Relaxed structures from a DFT study of gaseous BMe(NMe3); name: methyl(trimethylamine)boron

They can include metastable forms and fragments. An ion may have rearranged or come apart. Learned potentials proposed many of the starting structures.

The neutral form of BMe(NMe3) (1 B, 4 C, 12 H and 1 N atoms, singlet), relaxed in ωB97X-D3(BJ):
18
pbc="F F F"
B 1.202 -0.678 -0.664
C 0.466 -2.089 -0.66
H -0.638 -2.141 -0.739
H 0.898 -2.748 -1.427
H 0.745 -2.549 0.311
C -0.884 0.719 -0.986
N 0.113 0.418 0.064
C 0.866 1.651 0.388
C -0.533 -0.096 1.29
H -1.536 -0.15 -1.138
H -0.34 0.929 -1.921
H -1.488 1.594 -0.701
H 0.182 2.416 0.796
H 1.649 1.404 1.116
H 1.36 2.003 -0.526
H -1.166 -0.957 1.045
H -1.146 0.688 1.762
H 0.252 -0.414 1.991

The cation of BMe(NMe3) (1 B, 4 C, 12 H and 1 N atoms, charge +1, doublet), relaxed in ωB97X-D3(BJ):
18
pbc="F F F"
B 0.777 -0.755 0.707
C 0.284 -0.877 2.152
H 1.104 -1.073 2.858
H -0.325 -0.032 2.515
H -0.359 -1.781 2.178
C 0.55 -0.452 -1.763
N 0.096 0.036 -0.417
C 0.562 1.455 -0.211
C -1.401 -0.033 -0.33
H 1.644 -0.386 -1.814
H 0.09 0.173 -2.541
H 0.239 -1.497 -1.886
H 0.189 1.824 0.752
H 1.66 1.479 -0.228
H 0.165 2.071 -1.03
H -1.83 0.561 -1.148
H -1.731 0.368 0.635
H -1.717 -1.08 -0.429
